Relaxed point defects in CoLi5N3 (C2221)

Each is one defect in a periodic cell, named by the atoms that it adds and removes. Nearby atoms may have rearranged, and its site needn't be the most stable one. Unless it was free, the lattice is the bulk crystal's, which may come from another functional.

One N vacancy (Co8Li40N23, net moment 0.4 μB), relaxed in r2SCAN:
71
Lattice="-2.3877 -7.0846 4.7521 -2.3877 -7.0846 -4.7521 4.7739 -14.1688 0" pbc="T T T"
Li -0.007 -15.45 -3.575
Co -0.02 -13.019 -3.575
Li -2.364 -8.287 -3.646
Li -0.01 -17.754 -3.536
Li -2.395 -10.655 -3.539
Co 2.181 -19.833 -3.325
N 1.1 -11.92 -2.528
N 1.396 -21.218 -2.402
N -1.03 -14.182 -2.388
N -1.28 -4.789 -2.448
N -1.284 -9.299 -2.321
N 1.089 -16.411 -2.244
Li -2.156 -12.849 -1.374
Li -2.385 -15.413 -1.298
Li 0.004 -24.784 -1.195
Li -0.021 -22.405 -1.151
Li 0.003 -20.061 -1.242
Li -0.019 -17.768 -1.167
Li 2.363 -17.673 -1.191
Co -0.028 -15.332 -1.196
Li 2.412 -13.004 -1.246
Li 0.061 -12.902 -1.186
Li -2.397 -10.653 -1.156
Li 2.392 -10.696 -1.176
Li -0.007 -10.598 -1.241
Co -2.393 -8.242 -1.238
Li 0.014 -5.991 -1.171
Li 2.437 -19.992 -1.074
Li 2.298 -15.306 -1.108
Li -0.028 -8.249 -1.15
Li 0.019 -3.746 -1.142
N 1.271 -23.478 -0.141
N -1.153 -16.408 -0.124
N 3.648 -16.438 -0.108
N 1.271 -9.357 -0.141
N -1.382 -21.263 -0.006
N 1.011 -14.179 -0.011
N -1.336 -7.099 -0.018
N 1.274 -18.993 0.142
N -1.148 -11.92 0.079
N 3.658 -11.9 0.116
N 1.256 -4.854 0.107
Li 0.021 -24.594 1.15
Li -0.03 -20.082 1.129
Li -2.413 -17.691 1.12
Li 2.284 -13.015 1.093
Li -0.011 -10.589 1.134
Li -2.353 -8.303 1.084
Li -0.002 -8.267 1.138
Li -0.041 -5.96 1.124
Li -0.001 -22.37 1.227
Co 2.369 -20.045 1.245
Li -0.008 -17.751 1.205
Li 2.378 -17.637 1.204
Li 0.062 -15.445 1.171
Li 2.408 -15.331 1.228
Co -0.027 -13.019 1.181
Li -2.402 -10.618 1.18
Li -2.174 -15.484 1.349
Li -2.366 -12.907 1.267
N 1.086 -11.911 2.239
N -1.266 -4.869 2.322
N 1.387 -21.294 2.418
N -1.028 -14.189 2.37
N -1.29 -9.387 2.437
N 1.118 -16.428 2.503
Co -2.594 -8.514 3.331
Li -0.009 -10.637 3.52
Co -0.011 -15.354 3.555
Li 0.001 -12.919 3.553
Li 2.42 -20.063 3.65
